Relaxed structures from a DFT study of an adlayer of atomic F on N/Ti-terminated TiN(100)

They can include metastable forms and reference structures, such as a clean host or a free molecule. Learned potentials proposed many of the starting structures, and made any amorphous part.

A slab (F16N48Ti48), relaxed in rev-vdW-DF2 with the first 48 atoms held:
112
Lattice="10.7848 0 0 -4.148 9.9552 0 0 0 22.5" pbc="T T F"
N 0.01 0 6
Ti 2.084 0.415 6
N 4.158 0.83 6
Ti 6.232 1.244 6
N 8.306 1.659 6
Ti -0.405 2.074 6
N 1.669 2.489 6
Ti 3.743 2.904 6
N 5.817 3.318 6
Ti 7.891 3.733 6
N -0.82 4.148 6
Ti 1.254 4.563 6
N 3.328 4.978 6
Ti 5.402 5.392 6
N 7.476 5.807 6
Ti -1.234 6.222 6
N 0.84 6.637 6
Ti 2.914 7.052 6
N 4.988 7.466 6
Ti 7.062 7.881 6
N -1.649 8.296 6
Ti 0.425 8.711 6
N 2.499 9.126 6
Ti 4.573 9.54 6
Ti 0.01 0 8.115
N 2.084 0.415 8.115
Ti 4.158 0.83 8.115
N 6.232 1.244 8.115
Ti 8.306 1.659 8.115
N -0.405 2.074 8.115
Ti 1.669 2.489 8.115
N 3.743 2.904 8.115
Ti 5.817 3.318 8.115
N 7.891 3.733 8.115
Ti -0.82 4.148 8.115
N 1.254 4.563 8.115
Ti 3.328 4.978 8.115
N 5.402 5.392 8.115
Ti 7.476 5.807 8.115
N -1.234 6.222 8.115
Ti 0.84 6.637 8.115
N 2.914 7.052 8.115
Ti 4.988 7.466 8.115
N 7.062 7.881 8.115
Ti -1.649 8.296 8.115
N 0.425 8.711 8.115
Ti 2.499 9.126 8.115
N 4.573 9.54 8.115
N 4.137 0.837 10.224
N 3.35 4.97 10.224
N 7.492 5.818 10.212
N 0.85 6.638 10.247
N 2.488 9.124 10.247
N 6.631 9.945 10.212
Ti 2.061 0.419 10.314
Ti 6.212 1.258 10.265
N 8.292 1.665 10.28
Ti -0.417 2.056 10.278
N 1.665 2.486 10.292
Ti 3.743 2.903 10.331
N 5.822 3.321 10.292
Ti 7.904 3.751 10.279
N -0.806 4.142 10.28
Ti 1.275 4.549 10.264
Ti 5.425 5.388 10.315
Ti -1.238 6.22 10.268
Ti 2.933 7.022 10.257
N 4.993 7.46 10.289
Ti 7.061 7.881 10.318
N -1.655 8.302 10.29
Ti 0.405 8.74 10.257
Ti 4.576 9.542 10.268
N -0.437 2.017 12.25
N -1.157 6.228 12.226
N 4.495 9.534 12.226
N 1.965 0.398 12.259
N 6.189 1.233 12.252
N 3.744 2.904 12.299
N 7.924 3.789 12.25
N 1.298 4.574 12.252
N 5.521 5.409 12.259
N 2.917 7.024 12.263
N 7.061 7.882 12.291
N 0.421 8.739 12.263
Ti 0.88 6.621 12.528
Ti 2.458 9.14 12.528
Ti 8.234 1.679 12.737
Ti 1.579 2.507 12.739
Ti 5.907 3.3 12.74
Ti -0.747 4.128 12.737
Ti 4.962 7.415 12.717
Ti -1.623 8.347 12.716
Ti 7.664 5.853 13.039
Ti 6.459 9.909 13.04
Ti 4.008 0.865 13.083
Ti 3.478 4.941 13.084
F 2.518 1.905 14.24
F 7.096 2.537 14.157
F 0.391 3.269 14.157
F 4.969 3.902 14.24
F 4.285 6.41 14.226
F -2.211 7.317 14.21
F 5.549 8.445 14.211
F -0.946 9.352 14.226
F 9.082 1.066 14.262
F -1.594 4.74 14.263
F 0.781 6.666 14.284
F 2.557 9.096 14.284
F 0.628 0.195 14.581
F 4.871 1.193 14.576
F 2.615 4.615 14.577
F 6.86 5.61 14.58

A slab (F16N48Ti48), relaxed in rev-vdW-DF2 with the first 48 atoms held:
112
Lattice="10.7848 0 0 -4.148 9.9552 0 0 0 22.5" pbc="T T F"
N 0.01 0 6
Ti 2.084 0.415 6
N 4.158 0.83 6
Ti 6.232 1.244 6
N 8.306 1.659 6
Ti -0.405 2.074 6
N 1.669 2.489 6
Ti 3.743 2.904 6
N 5.817 3.318 6
Ti 7.891 3.733 6
N -0.82 4.148 6
Ti 1.254 4.563 6
N 3.328 4.978 6
Ti 5.402 5.392 6
N 7.476 5.807 6
Ti -1.234 6.222 6
N 0.84 6.637 6
Ti 2.914 7.052 6
N 4.988 7.466 6
Ti 7.062 7.881 6
N -1.649 8.296 6
Ti 0.425 8.711 6
N 2.499 9.126 6
Ti 4.573 9.54 6
Ti 0.01 0 8.115
N 2.084 0.415 8.115
Ti 4.158 0.83 8.115
N 6.232 1.244 8.115
Ti 8.306 1.659 8.115
N -0.405 2.074 8.115
Ti 1.669 2.489 8.115
N 3.743 2.904 8.115
Ti 5.817 3.318 8.115
N 7.891 3.733 8.115
Ti -0.82 4.148 8.115
N 1.254 4.563 8.115
Ti 3.328 4.978 8.115
N 5.402 5.392 8.115
Ti 7.476 5.807 8.115
N -1.234 6.222 8.115
Ti 0.84 6.637 8.115
N 2.914 7.052 8.115
Ti 4.988 7.466 8.115
N 7.062 7.881 8.115
Ti -1.649 8.296 8.115
N 0.425 8.711 8.115
Ti 2.499 9.126 8.115
N 4.573 9.54 8.115
Ti 2.08 0.415 10.244
N -0.803 4.134 10.214
N 3.326 4.984 10.214
N 7.492 5.805 10.245
Ti -1.217 6.204 10.245
Ti 7.048 7.894 10.238
N -1.64 8.295 10.248
N 2.493 9.129 10.215
N 6.63 9.942 10.241
N 4.151 0.837 10.281
Ti 6.223 1.259 10.291
N 8.297 1.662 10.264
Ti -0.413 2.057 10.329
N 1.664 2.483 10.293
Ti 3.733 2.927 10.28
N 5.822 3.329 10.281
Ti 7.929 3.722 10.284
Ti 1.251 4.543 10.338
Ti 5.4 5.385 10.271
N 0.848 6.635 10.263
Ti 2.923 7.038 10.316
N 4.981 7.469 10.291
Ti 0.458 8.733 10.263
Ti 4.532 9.548 10.311
N 2.058 0.377 12.234
N 6.182 1.305 12.244
N 3.712 2.953 12.249
N 5.468 5.409 12.225
N 7.088 7.866 12.239
N -0.397 1.957 12.259
N 7.983 3.775 12.268
N 1.229 4.577 12.312
N -1.217 6.227 12.27
N 2.9 7.029 12.302
N 0.45 8.729 12.279
N 4.49 9.54 12.265
Ti 7.563 5.822 12.539
Ti 0.805 6.659 12.544
Ti -1.654 8.305 12.542
Ti 4.126 0.833 12.744
Ti 1.736 2.366 12.739
Ti 5.773 3.392 12.72
Ti 4.998 7.45 12.713
Ti 6.573 9.865 12.833
Ti 8.181 1.762 12.879
Ti -0.697 3.984 13.125
Ti 3.393 5.049 13.125
Ti 2.459 9.246 13.104
F 2.955 1.619 14.167
F 6.736 2.804 14.191
F 0.837 3.04 14.241
F 4.749 4.018 14.226
F 4.411 6.472 14.228
F 5.685 8.501 14.162
F 5.051 0.271 14.275
F 7.665 0.59 14.293
F 9.156 2.575 14.3
F 7.37 5.845 14.287
F 0.703 6.774 14.284
F -1.668 8.38 14.297
F 0.425 0.495 14.422
F -0.902 4.861 14.619
F 2.526 4.919 14.637
F 2.626 8.37 14.609

A slab (F18N48Ti48), relaxed in rev-vdW-DF2 with the first 48 atoms held:
114
Lattice="10.7848 0 0 -4.148 9.9552 0 0 0 22.5" pbc="T T F"
N 0.01 0 6
Ti 2.084 0.415 6
N 4.158 0.83 6
Ti 6.232 1.244 6
N 8.306 1.659 6
Ti -0.405 2.074 6
N 1.669 2.489 6
Ti 3.743 2.904 6
N 5.817 3.318 6
Ti 7.891 3.733 6
N -0.82 4.148 6
Ti 1.254 4.563 6
N 3.328 4.978 6
Ti 5.402 5.392 6
N 7.476 5.807 6
Ti -1.234 6.222 6
N 0.84 6.637 6
Ti 2.914 7.052 6
N 4.988 7.466 6
Ti 7.062 7.881 6
N -1.649 8.296 6
Ti 0.425 8.711 6
N 2.499 9.126 6
Ti 4.573 9.54 6
Ti 0.01 0 8.115
N 2.084 0.415 8.115
Ti 4.158 0.83 8.115
N 6.232 1.244 8.115
Ti 8.306 1.659 8.115
N -0.405 2.074 8.115
Ti 1.669 2.489 8.115
N 3.743 2.904 8.115
Ti 5.817 3.318 8.115
N 7.891 3.733 8.115
Ti -0.82 4.148 8.115
N 1.254 4.563 8.115
Ti 3.328 4.978 8.115
N 5.402 5.392 8.115
Ti 7.476 5.807 8.115
N -1.234 6.222 8.115
Ti 0.84 6.637 8.115
N 2.914 7.052 8.115
Ti 4.988 7.466 8.115
N 7.062 7.881 8.115
Ti -1.649 8.296 8.115
N 0.425 8.711 8.115
Ti 2.499 9.126 8.115
N 4.573 9.54 8.115
N 0.011 0 10.209
N 4.172 0.834 10.249
N 8.307 1.654 10.216
N 3.311 4.972 10.21
N 7.472 5.81 10.209
N 0.84 6.643 10.2
Ti 2.079 0.429 10.279
Ti 6.257 1.242 10.318
Ti -0.426 2.052 10.3
N 1.658 2.491 10.284
Ti 3.737 2.905 10.289
N 5.816 3.321 10.275
Ti 7.874 3.748 10.299
N -0.831 4.153 10.255
Ti 1.256 4.584 10.307
Ti 5.393 5.391 10.291
Ti -1.234 6.23 10.301
Ti 2.902 7.033 10.328
N 4.991 7.462 10.279
Ti 7.052 7.873 10.305
N -1.641 8.302 10.258
Ti 0.463 8.711 10.328
N 2.518 9.117 10.283
Ti 4.59 9.542 10.35
N 3.723 2.916 12.245
N 5.307 5.368 12.222
N 2.099 0.415 12.266
N 6.273 1.276 12.261
N -0.438 2.107 12.261
N 7.898 3.766 12.284
N 1.168 4.577 12.263
N -1.234 6.232 12.322
N 2.94 6.988 12.271
N 7.095 7.879 12.28
N 0.425 8.723 12.296
N 4.644 9.49 12.294
Ti -0.834 4.141 12.523
Ti -1.651 8.353 12.487
Ti 1.604 2.437 12.726
Ti 5.802 3.415 12.742
Ti 5.029 7.389 12.726
Ti 4.275 0.942 12.875
Ti 2.624 8.964 12.907
Ti 3.192 4.897 13.023
Ti 0.006 0.032 13.148
Ti 8.215 1.623 13.113
Ti 7.459 5.805 13.168
Ti 0.751 6.691 13.248
F 1.042 1.391 14.236
F 5.15 2.356 14.175
F 2.256 3.365 14.205
F 6.503 4.389 14.214
F 6.033 6.737 14.217
F 4.056 7.996 14.209
F -1.679 8.346 14.236
F 7.132 0.219 14.293
F 9.49 0.899 14.344
F -0.702 3.961 14.272
F 2.07 5.779 14.34
F 1.618 8.167 14.329
F 3.863 0.412 14.486
F 4.182 4.809 14.485
F 7.805 2.498 14.573
F 6.775 9.055 14.623
F 8.291 5.909 14.687
F -0.121 6.504 14.736

A slab (F18N48Ti48), relaxed in rev-vdW-DF2 with the first 48 atoms held:
114
Lattice="10.7848 0 0 -4.148 9.9552 0 0 0 22.5" pbc="T T F"
N 0.01 0 6
Ti 2.084 0.415 6
N 4.158 0.83 6
Ti 6.232 1.244 6
N 8.306 1.659 6
Ti -0.405 2.074 6
N 1.669 2.489 6
Ti 3.743 2.904 6
N 5.817 3.318 6
Ti 7.891 3.733 6
N -0.82 4.148 6
Ti 1.254 4.563 6
N 3.328 4.978 6
Ti 5.402 5.392 6
N 7.476 5.807 6
Ti -1.234 6.222 6
N 0.84 6.637 6
Ti 2.914 7.052 6
N 4.988 7.466 6
Ti 7.062 7.881 6
N -1.649 8.296 6
Ti 0.425 8.711 6
N 2.499 9.126 6
Ti 4.573 9.54 6
Ti 0.01 0 8.115
N 2.084 0.415 8.115
Ti 4.158 0.83 8.115
N 6.232 1.244 8.115
Ti 8.306 1.659 8.115
N -0.405 2.074 8.115
Ti 1.669 2.489 8.115
N 3.743 2.904 8.115
Ti 5.817 3.318 8.115
N 7.891 3.733 8.115
Ti -0.82 4.148 8.115
N 1.254 4.563 8.115
Ti 3.328 4.978 8.115
N 5.402 5.392 8.115
Ti 7.476 5.807 8.115
N -1.234 6.222 8.115
Ti 0.84 6.637 8.115
N 2.914 7.052 8.115
Ti 4.988 7.466 8.115
N 7.062 7.881 8.115
Ti -1.649 8.296 8.115
N 0.425 8.711 8.115
Ti 2.499 9.126 8.115
N 4.573 9.54 8.115
N 4.161 0.827 10.201
N 8.321 1.652 10.217
N -0.819 4.148 10.215
N 0.825 6.644 10.217
N 4.985 7.469 10.202
N 0.022 0.011 10.3
Ti 2.111 0.427 10.293
Ti 6.219 1.243 10.292
Ti -0.385 2.097 10.336
N 1.678 2.511 10.251
Ti 3.733 2.906 10.292
N 5.825 3.303 10.274
Ti 7.911 3.696 10.33
Ti 1.234 4.6 10.33
N 3.321 4.993 10.274
Ti 5.413 5.391 10.292
N 7.468 5.785 10.252
Ti -1.254 6.199 10.336
Ti 2.927 7.053 10.293
Ti 7.035 7.87 10.293
N -1.66 8.286 10.299
Ti 0.403 8.69 10.314
N 2.499 9.126 10.259
Ti 4.594 9.561 10.316
N 2.145 0.41 12.248
N 3.758 2.952 12.227
N 5.389 5.345 12.226
N 7.002 7.888 12.248
N 6.215 1.2 12.273
N -0.308 2.137 12.263
N 7.924 3.624 12.289
N 1.223 4.671 12.288
N -1.329 6.16 12.263
N 2.93 7.095 12.273
N 0.415 8.688 12.311
N 4.584 9.563 12.311
Ti 2.499 9.126 12.504
Ti 0.119 0.01 12.723
Ti 5.764 3.184 12.727
Ti 3.384 5.112 12.728
Ti -1.755 8.286 12.723
Ti 1.756 2.671 12.904
Ti 7.392 5.623 12.905
Ti 8.465 1.612 13.117
Ti -0.82 4.147 13.108
Ti 0.682 6.682 13.117
Ti 4.104 0.825 13.152
Ti 5.045 7.471 13.15
F 10.044 0.675 14.241
F 5.062 2.188 14.238
F 6.325 4.147 14.198
F 2.822 4.151 14.2
F 4.087 6.107 14.238
F -0.896 7.619 14.242
F -2.891 9.125 14.157
F 2.5 9.125 14.248
F 2.645 1.689 14.279
F 0.691 3.052 14.343
F 8.458 5.241 14.343
F 6.504 6.607 14.278
F 9.178 3.005 14.389
F -0.03 5.29 14.389
F 7.572 1.357 14.599
F 1.575 6.94 14.598
F 4.945 8.374 14.646
F 0.053 9.877 14.647

A slab (F18N48Ti48), relaxed in rev-vdW-DF2 with the first 48 atoms held:
114
Lattice="10.7848 0 0 -4.148 9.9552 0 0 0 22.5" pbc="T T F"
N 0.01 0 6
Ti 2.084 0.415 6
N 4.158 0.83 6
Ti 6.232 1.244 6
N 8.306 1.659 6
Ti -0.405 2.074 6
N 1.669 2.489 6
Ti 3.743 2.904 6
N 5.817 3.318 6
Ti 7.891 3.733 6
N -0.82 4.148 6
Ti 1.254 4.563 6
N 3.328 4.978 6
Ti 5.402 5.392 6
N 7.476 5.807 6
Ti -1.234 6.222 6
N 0.84 6.637 6
Ti 2.914 7.052 6
N 4.988 7.466 6
Ti 7.062 7.881 6
N -1.649 8.296 6
Ti 0.425 8.711 6
N 2.499 9.126 6
Ti 4.573 9.54 6
Ti 0.01 0 8.115
N 2.084 0.415 8.115
Ti 4.158 0.83 8.115
N 6.232 1.244 8.115
Ti 8.306 1.659 8.115
N -0.405 2.074 8.115
Ti 1.669 2.489 8.115
N 3.743 2.904 8.115
Ti 5.817 3.318 8.115
N 7.891 3.733 8.115
Ti -0.82 4.148 8.115
N 1.254 4.563 8.115
Ti 3.328 4.978 8.115
N 5.402 5.392 8.115
Ti 7.476 5.807 8.115
N -1.234 6.222 8.115
Ti 0.84 6.637 8.115
N 2.914 7.052 8.115
Ti 4.988 7.466 8.115
N 7.062 7.881 8.115
Ti -1.649 8.296 8.115
N 0.425 8.711 8.115
Ti 2.499 9.126 8.115
N 4.573 9.54 8.115
N 10.773 0.009 10.235
N 4.134 0.834 10.174
N 8.303 1.667 10.202
N -0.808 4.136 10.207
N 3.345 4.967 10.218
Ti 2.944 7.025 10.231
N 4.994 7.445 10.233
N -1.66 8.323 10.225
Ti 0.405 8.757 10.246
N 2.488 9.136 10.244
Ti 2.062 0.419 10.316
Ti 6.224 1.263 10.331
N 1.649 2.484 10.347
Ti 3.756 2.901 10.31
N 5.842 3.315 10.299
Ti 5.429 5.384 10.303
N 7.49 5.811 10.256
Ti -1.249 6.209 10.303
N 0.849 6.63 10.271
Ti 7.05 7.895 10.289
Ti 4.565 9.556 10.3
Ti 7.932 3.725 10.413
Ti 1.268 4.521 10.393
Ti -0.452 2.067 10.471
N 2.061 0.393 12.236
N 5.451 5.414 12.236
N -1.234 6.466 12.183
N 2.888 7.051 12.248
N 4.514 9.313 12.184
N 5.983 1.193 12.256
N 3.797 2.894 12.252
N 7.836 3.831 12.327
Ti 0.899 6.663 12.307
N 7.039 7.91 12.257
N 0.453 8.722 12.265
N -0.329 1.978 12.384
N 1.519 4.576 12.401
Ti 2.498 9.217 12.536
Ti 1.652 2.442 12.641
Ti 5.906 3.227 12.727
Ti 4.908 7.387 12.729
Ti -1.644 8.368 12.746
Ti 7.651 5.935 12.826
Ti 3.524 4.908 12.983
Ti 6.353 9.891 12.967
Ti 4.074 0.828 13.113
Ti 8.878 2.777 13.793
F -0.934 4.596 13.856
F 8.97 0.943 14.103
F 2.668 1.868 14.174
F 7.001 2.544 14.232
F 4.865 3.896 14.208
F 4.191 6.339 14.226
F -2.318 7.296 14.201
F 5.531 8.358 14.227
F 0.727 6.552 14.329
F 2.575 9.058 14.289
F -0.906 9.276 14.256
F 7.148 5.308 14.421
F 0.586 0.153 14.496
F 4.915 1.109 14.639
F 0.674 2.925 14.556
F 2.528 4.679 14.846
Ti 0.678 4.744 14.888
F 9.046 3.092 15.53
F 0.293 4.943 16.56

A slab (F18N48Ti48), relaxed in rev-vdW-DF2 with the first 48 atoms held:
114
Lattice="10.7848 0 0 -4.148 9.9552 0 0 0 22.5" pbc="T T F"
N 0.01 0 6
Ti 2.084 0.415 6
N 4.158 0.83 6
Ti 6.232 1.244 6
N 8.306 1.659 6
Ti -0.405 2.074 6
N 1.669 2.489 6
Ti 3.743 2.904 6
N 5.817 3.318 6
Ti 7.891 3.733 6
N -0.82 4.148 6
Ti 1.254 4.563 6
N 3.328 4.978 6
Ti 5.402 5.392 6
N 7.476 5.807 6
Ti -1.234 6.222 6
N 0.84 6.637 6
Ti 2.914 7.052 6
N 4.988 7.466 6
Ti 7.062 7.881 6
N -1.649 8.296 6
Ti 0.425 8.711 6
N 2.499 9.126 6
Ti 4.573 9.54 6
Ti 0.01 0 8.115
N 2.084 0.415 8.115
Ti 4.158 0.83 8.115
N 6.232 1.244 8.115
Ti 8.306 1.659 8.115
N -0.405 2.074 8.115
Ti 1.669 2.489 8.115
N 3.743 2.904 8.115
Ti 5.817 3.318 8.115
N 7.891 3.733 8.115
Ti -0.82 4.148 8.115
N 1.254 4.563 8.115
Ti 3.328 4.978 8.115
N 5.402 5.392 8.115
Ti 7.476 5.807 8.115
N -1.234 6.222 8.115
Ti 0.84 6.637 8.115
N 2.914 7.052 8.115
Ti 4.988 7.466 8.115
N 7.062 7.881 8.115
Ti -1.649 8.296 8.115
N 0.425 8.711 8.115
Ti 2.499 9.126 8.115
N 4.573 9.54 8.115
N 1.671 2.487 10.206
N 5.809 3.327 10.215
N -0.831 4.129 10.221
N 7.476 5.808 10.243
N 5 7.485 10.248
N -1.635 8.281 10.224
N 2.494 9.128 10.198
N 0.025 0.003 10.27
Ti 2.08 0.429 10.294
N 4.159 0.828 10.259
Ti 6.236 1.236 10.295
N 8.29 1.663 10.277
Ti -0.412 2.086 10.321
Ti 3.755 2.931 10.315
Ti 7.858 3.735 10.338
Ti 1.252 4.529 10.307
N 3.331 4.989 10.291
Ti 5.41 5.413 10.301
N 0.837 6.619 10.305
Ti 2.915 7.08 10.287
Ti 7.1 7.883 10.315
Ti 0.415 8.681 10.322
Ti 4.574 9.534 10.28
Ti -1.242 6.186 10.356
N -0.457 2.027 12.243
N 5.398 5.5 12.239
N 2.898 7.112 12.249
N 4.592 9.575 12.222
N 2.124 0.454 12.268
N 6.2 1.218 12.277
N 3.772 2.921 12.307
N 7.788 3.73 12.299
N 1.298 4.513 12.259
N -1.252 6.072 12.276
N 7.15 7.914 12.27
N 0.417 8.692 12.312
Ti 4.156 0.828 12.503
Ti 0.116 0.086 12.73
Ti 8.216 1.558 12.722
Ti 3.325 5.066 12.729
Ti 0.904 6.52 12.717
Ti 7.353 5.864 12.95
Ti 5.055 7.644 12.885
Ti 5.743 3.441 13.132
Ti -0.998 4.026 13.055
Ti -1.543 8.118 13.113
Ti 1.67 2.522 13.152
Ti 2.497 9.094 13.162
F 7.564 0.541 14.239
F 4.17 0.819 14.248
F 0.793 1.087 14.237
F 8.861 2.472 14.216
F 4.283 4.53 14.247
F 2.123 5.799 14.161
F -0.048 7.06 14.232
F 6.048 9.172 14.196
F 0.368 3.468 14.301
F 6.797 4.681 14.334
F 5.853 6.784 14.295
F -2.572 6.894 14.312
F 3.846 8.072 14.291
F -1.517 4.816 14.543
F 5.863 2.54 14.622
F 2.578 2.754 14.631
F -1.657 9.034 14.597
F 1.632 8.844 14.661

A slab (F19N48Ti48), relaxed in rev-vdW-DF2 with the first 48 atoms held:
115
Lattice="10.7848 0 0 -4.148 9.9552 0 0 0 22.5" pbc="T T F"
N 0.01 0 6
Ti 2.084 0.415 6
N 4.158 0.83 6
Ti 6.232 1.244 6
N 8.306 1.659 6
Ti -0.405 2.074 6
N 1.669 2.489 6
Ti 3.743 2.904 6
N 5.817 3.318 6
Ti 7.891 3.733 6
N -0.82 4.148 6
Ti 1.254 4.563 6
N 3.328 4.978 6
Ti 5.402 5.392 6
N 7.476 5.807 6
Ti -1.234 6.222 6
N 0.84 6.637 6
Ti 2.914 7.052 6
N 4.988 7.466 6
Ti 7.062 7.881 6
N -1.649 8.296 6
Ti 0.425 8.711 6
N 2.499 9.126 6
Ti 4.573 9.54 6
Ti 0.01 0 8.115
N 2.084 0.415 8.115
Ti 4.158 0.83 8.115
N 6.232 1.244 8.115
Ti 8.306 1.659 8.115
N -0.405 2.074 8.115
Ti 1.669 2.489 8.115
N 3.743 2.904 8.115
Ti 5.817 3.318 8.115
N 7.891 3.733 8.115
Ti -0.82 4.148 8.115
N 1.254 4.563 8.115
Ti 3.328 4.978 8.115
N 5.402 5.392 8.115
Ti 7.476 5.807 8.115
N -1.234 6.222 8.115
Ti 0.84 6.637 8.115
N 2.914 7.052 8.115
Ti 4.988 7.466 8.115
N 7.062 7.881 8.115
Ti -1.649 8.296 8.115
N 0.425 8.711 8.115
Ti 2.499 9.126 8.115
N 4.573 9.54 8.115
N 4.187 0.849 10.115
N 8.327 1.678 10.223
N 1.676 2.442 10.245
N 5.82 3.32 10.21
Ti 7.898 3.726 10.244
N 0.823 6.642 10.151
N 5.002 7.474 10.166
N -1.693 8.281 10.177
N -4.135 9.947 10.162
Ti 6.236 1.264 10.281
Ti -0.347 2.047 10.324
Ti 3.716 2.855 10.28
N -0.808 4.152 10.287
Ti 1.226 4.599 10.324
N 3.319 4.962 10.26
Ti 5.427 5.373 10.281
N 7.465 5.817 10.26
Ti 4.594 9.566 10.25
Ti -1.247 6.239 10.358
Ti 2.957 7.059 10.383
Ti 7.013 7.893 10.364
N 2.478 9.124 10.387
Ti 0.333 8.741 10.548
Ti 2.149 0.34 10.699
N -0.6 9.572 12.147
N 3.727 2.862 12.244
N 7.894 3.804 12.227
N 6.338 1.349 12.26
N -0.425 2.162 12.306
N 5.431 5.32 12.293
N -1.32 6.165 12.262
N 3.293 6.941 12.27
F 1.075 7.89 12.335
N 4.566 9.664 12.26
N 1.222 4.661 12.366
N 6.913 7.789 12.362
N 1.347 0.298 12.455
Ti 3.346 4.896 12.469
Ti 2.723 9.242 12.632
Ti -0.843 4.192 12.685
Ti 7.473 5.791 12.763
Ti 8.335 1.886 12.914
Ti 4.391 1.088 13.039
Ti 5.969 3.42 13.035
Ti 1.495 2.3 13.242
Ti 4.969 7.353 13.242
Ti -2.001 8.4 13.194
Ti 10.44 0.051 13.293
Ti 0.746 6.364 13.561
F 1.37 9.801 14.057
F 9.339 3.273 14.198
F 3.442 4.706 14.217
F -0.393 7.76 14.224
F 3.418 8.471 14.207
F 2.941 1.281 14.251
F 7.187 2.407 14.315
F 6.725 4.723 14.28
F -2.718 6.679 14.301
F 8.932 0.877 14.398
F 4.955 2.601 14.405
F -0.346 5.209 14.457
F 5.888 8.662 14.53
F 0.469 1.23 14.578
F 1.449 3.334 14.669
F 4.997 6.477 14.747
F -2.387 9.059 14.777
F 1.82 6.554 14.909

A slab (F19N48Ti48), relaxed in rev-vdW-DF2 with the first 48 atoms held:
115
Lattice="10.7848 0 0 -4.148 9.9552 0 0 0 22.5" pbc="T T F"
N 0.01 0 6
Ti 2.084 0.415 6
N 4.158 0.83 6
Ti 6.232 1.244 6
N 8.306 1.659 6
Ti -0.405 2.074 6
N 1.669 2.489 6
Ti 3.743 2.904 6
N 5.817 3.318 6
Ti 7.891 3.733 6
N -0.82 4.148 6
Ti 1.254 4.563 6
N 3.328 4.978 6
Ti 5.402 5.392 6
N 7.476 5.807 6
Ti -1.234 6.222 6
N 0.84 6.637 6
Ti 2.914 7.052 6
N 4.988 7.466 6
Ti 7.062 7.881 6
N -1.649 8.296 6
Ti 0.425 8.711 6
N 2.499 9.126 6
Ti 4.573 9.54 6
Ti 0.01 0 8.115
N 2.084 0.415 8.115
Ti 4.158 0.83 8.115
N 6.232 1.244 8.115
Ti 8.306 1.659 8.115
N -0.405 2.074 8.115
Ti 1.669 2.489 8.115
N 3.743 2.904 8.115
Ti 5.817 3.318 8.115
N 7.891 3.733 8.115
Ti -0.82 4.148 8.115
N 1.254 4.563 8.115
Ti 3.328 4.978 8.115
N 5.402 5.392 8.115
Ti 7.476 5.807 8.115
N -1.234 6.222 8.115
Ti 0.84 6.637 8.115
N 2.914 7.052 8.115
Ti 4.988 7.466 8.115
N 7.062 7.881 8.115
Ti -1.649 8.296 8.115
N 0.425 8.711 8.115
Ti 2.499 9.126 8.115
N 4.573 9.54 8.115
N 4.166 0.833 10.198
N 8.306 1.662 10.224
N 7.477 5.804 10.224
N 0.832 6.634 10.198
N 4.988 7.474 10.224
N -4.138 9.948 10.224
Ti 2.096 0.421 10.29
Ti 6.225 1.271 10.35
Ti -0.413 2.05 10.335
N 1.674 2.472 10.254
Ti 3.751 2.901 10.264
N 5.817 3.333 10.269
N -0.82 4.133 10.27
Ti 1.246 4.566 10.264
N 3.324 4.994 10.254
Ti 5.411 5.417 10.334
Ti -1.228 6.195 10.349
Ti 2.902 7.045 10.29
N -1.648 8.284 10.265
Ti 0.425 8.71 10.307
N 2.497 9.138 10.265
Ti 7.891 3.733 10.379
Ti 7.042 7.879 10.359
Ti 4.591 9.544 10.359
N 3.705 2.962 12.2
N 1.293 4.505 12.2
N 2.156 0.386 12.275
N 6.21 1.248 12.311
N -0.325 2.028 12.268
N 7.891 3.733 12.309
N 5.323 5.438 12.268
N -1.214 6.218 12.311
N 2.842 7.081 12.275
N 7.116 7.928 12.3
N 0.425 8.71 12.315
N 4.517 9.495 12.3
Ti -1.667 8.291 12.519
Ti 2.516 9.132 12.519
Ti 1.757 2.425 12.716
Ti 3.241 5.042 12.715
Ti 5.598 3.416 12.886
Ti -0.6 4.052 12.886
Ti 10.759 0.017 13.11
Ti 5.023 7.45 13.11
Ti 4.17 0.831 13.193
Ti 8.24 1.802 13.183
Ti 7.544 5.665 13.185
Ti 0.828 6.636 13.193
F 2.781 1.863 14.217
F 0.832 3.104 14.185
F 4.167 4.364 14.185
F 2.217 5.605 14.217
F 9.481 0.945 14.319
F 5.088 2.197 14.283
F 9.221 3.276 14.3
F 6.562 4.19 14.3
F -0.09 5.27 14.283
F 6.299 6.519 14.319
F -1.748 8.168 14.271
F 5.819 8.711 14.347
F 2.595 9.257 14.271
F 0.948 0.348 14.538
F 4.048 7.125 14.539
F 7.341 1.795 14.671
F -2.343 5.673 14.673
F 0.772 7.503 14.694
F 0.077 9.92 14.695
